Relaxed structures: Fm-3m TiN(100) on R-3m AgInO2(01-12)

5 cells of TiN(100) on 2 of AgInO2(01-12), with [031] along [2-1-10]; the film is strained by −1.7% and −2.1% in the plane and +0.9% along its normal. The learned potential PET-MAD placed the film on the substrate, for up to three pairs of terminations. DFT then relaxed up to 6 Å on each side of the interface, with the rest of the substrate held and the rest of the film rigid, and the same atoms of each slab alone.

The interface (18 Ag, 18 In, 30 N, 36 O and 30 Ti atoms), relaxed in r2SCAN+rVV10:
132
Lattice="6.5509 0 0 0 6.5816 0 0 0 50.4" pbc="T T F"
O 3.275 2.051 7.312
O 6.55 2.051 7.312
Ag 0.001 0.081 8.004
Ag 3.276 0.081 8.004
In 1.637 3.17 7.951
In 4.913 3.17 7.951
O 0 4.594 8.413
O 3.275 4.594 8.413
O 1.638 2.88 10.082
O 4.913 2.88 10.082
In 0 4.196 10.585
In 3.276 4.196 10.585
Ag 1.64 0.893 10.669
Ag 4.916 0.893 10.669
O 1.638 5.473 11.2
O 4.913 5.473 11.2
O 0 3.678 12.713
O 3.276 3.678 12.713
Ag 0 1.691 13.309
Ag 3.276 1.691 13.309
In 1.638 4.982 13.309
In 4.913 4.982 13.309
O 0 6.286 13.906
O 3.276 6.286 13.906
O 1.638 4.493 15.431
O 4.913 4.493 15.431
Ag 1.638 2.506 16.026
Ag 4.913 2.506 16.026
In 0 5.797 16.026
In 3.276 5.797 16.026
O 1.638 0.519 16.623
O 4.913 0.519 16.623
O 0 5.309 18.148
O 3.276 5.309 18.148
In 1.638 0.031 18.744
In 4.913 0.031 18.744
Ag 0 3.321 18.744
Ag 3.276 3.321 18.744
O 0 1.334 19.34
O 3.276 1.334 19.34
O 1.638 6.123 20.864
O 4.913 6.123 20.864
In 0 0.846 21.461
In 3.276 0.846 21.461
Ag 1.638 4.136 21.461
Ag 4.913 4.136 21.461
O 1.638 2.15 22.057
O 4.913 2.15 22.057
O 0 0.357 23.581
O 3.276 0.357 23.581
In 1.638 1.661 24.178
In 4.913 1.661 24.178
Ag 0 4.952 24.178
Ag 3.276 4.952 24.178
O 0 2.964 24.774
O 3.276 2.964 24.774
O 4.905 1.124 26.3
O 1.642 1.169 26.275
Ag 1.589 5.751 26.815
In 6.536 2.417 26.902
In 3.294 2.496 26.853
Ag 4.941 5.702 26.982
O 1.606 3.78 27.47
O 4.943 3.704 27.684
O 3.175 1.913 28.9
O 0.089 1.751 29.011
Ag 3.085 6.471 29.289
In 1.657 3.204 29.52
Ag 0.065 6.252 29.548
In 4.935 2.905 29.789
O 0.088 4.231 30.446
O 2.968 4.72 30.372
Ti 2.893 5.137 32.175
Ti 0.245 3.886 32.417
N 3.523 0.535 32.481
N 6.161 1.862 32.506
N 2.197 3.167 32.489
N 0.925 5.834 32.532
Ti 1.55 1.187 32.627
Ti 4.181 2.514 32.556
N 4.816 4.515 32.567
Ti 5.474 6.479 32.627
N 1.556 1.211 34.608
Ti 6.138 1.903 34.649
N 4.172 2.517 34.61
Ti 2.219 3.21 34.65
N 0.241 3.845 34.589
Ti 4.809 4.494 34.647
N 2.87 5.159 34.608
N 5.497 6.479 34.612
Ti 3.522 0.526 34.662
Ti 0.922 5.788 34.651
Ti 1.559 1.205 36.721
Ti 4.175 2.53 36.725
Ti 0.254 3.843 36.732
Ti 5.486 6.471 36.715
N 3.521 0.548 36.788
N 6.144 1.868 36.786
N 2.212 3.186 36.782
N 4.832 4.499 36.788
Ti 2.866 5.157 36.767
N 0.904 5.812 36.785
Ti 3.522 0.55 38.91
N 1.558 1.207 38.876
Ti 6.142 1.866 38.91
N 4.178 2.523 38.876
Ti 2.212 3.182 38.91
N 0.248 3.84 38.876
Ti 4.832 4.499 38.91
N 2.868 5.156 38.876
Ti 0.902 5.815 38.91
N 5.489 6.473 38.876
N 3.521 0.547 41.02
Ti 1.554 1.205 40.998
N 6.141 1.864 41.02
Ti 4.174 2.522 40.998
N 2.211 3.18 41.02
Ti 0.244 3.838 40.998
N 4.831 4.496 41.02
Ti 2.864 5.154 40.998
N 0.901 5.813 41.02
Ti 5.484 6.471 40.998
Ti 3.521 0.547 43.02
Ti 6.142 1.863 43.02
Ti 2.211 3.179 43.02
Ti 4.832 4.496 43.02
Ti 0.901 5.812 43.02
N 1.557 1.207 43.225
N 4.177 2.523 43.225
N 0.247 3.84 43.225
N 2.867 5.156 43.225
N 5.488 6.473 43.225

The strained slab of Fm-3m TiN(100) alone (30 N and 30 Ti atoms), relaxed in r2SCAN+rVV10:
60
Lattice="6.5509 0 0 0 6.5816 0 0 0 24" pbc="T T F"
N 3.469 0.5 6.621
N 6.089 1.817 6.621
N 2.159 3.133 6.621
N 4.779 4.449 6.621
N 0.848 5.766 6.621
Ti 1.503 1.159 6.813
Ti 4.124 2.475 6.813
Ti 0.193 3.791 6.813
Ti 2.814 5.108 6.813
Ti 5.434 6.424 6.813
Ti 3.469 0.501 8.839
N 1.504 1.159 8.794
Ti 6.089 1.817 8.839
N 4.124 2.475 8.794
Ti 2.159 3.133 8.839
N 0.193 3.791 8.794
Ti 4.779 4.45 8.839
N 2.814 5.108 8.794
Ti 0.849 5.766 8.839
N 5.434 6.424 8.794
Ti 1.504 1.159 10.888
Ti 4.124 2.475 10.889
Ti 0.194 3.792 10.889
Ti 2.814 5.108 10.889
Ti 5.435 6.425 10.888
N 3.469 0.501 10.966
N 6.09 1.817 10.966
N 2.159 3.134 10.966
N 4.779 4.45 10.966
N 0.849 5.766 10.966
Ti 3.469 0.502 13.085
N 1.505 1.159 13.051
Ti 6.089 1.818 13.085
N 4.125 2.475 13.051
Ti 2.159 3.134 13.085
N 0.195 3.792 13.051
Ti 4.779 4.451 13.085
N 2.815 5.108 13.051
Ti 0.848 5.767 13.085
N 5.435 6.424 13.051
N 3.468 0.499 15.195
Ti 1.501 1.157 15.173
N 6.088 1.816 15.195
Ti 4.121 2.474 15.173
N 2.158 3.132 15.195
Ti 0.19 3.79 15.173
N 4.778 4.448 15.195
Ti 2.811 5.106 15.173
N 0.847 5.765 15.195
Ti 5.431 6.423 15.173
Ti 3.468 0.499 17.194
Ti 6.088 1.815 17.194
Ti 2.158 3.131 17.194
Ti 4.778 4.448 17.194
Ti 0.848 5.764 17.194
N 1.504 1.159 17.399
N 4.124 2.475 17.399
N 0.194 3.792 17.399
N 2.814 5.108 17.399
N 5.434 6.424 17.399
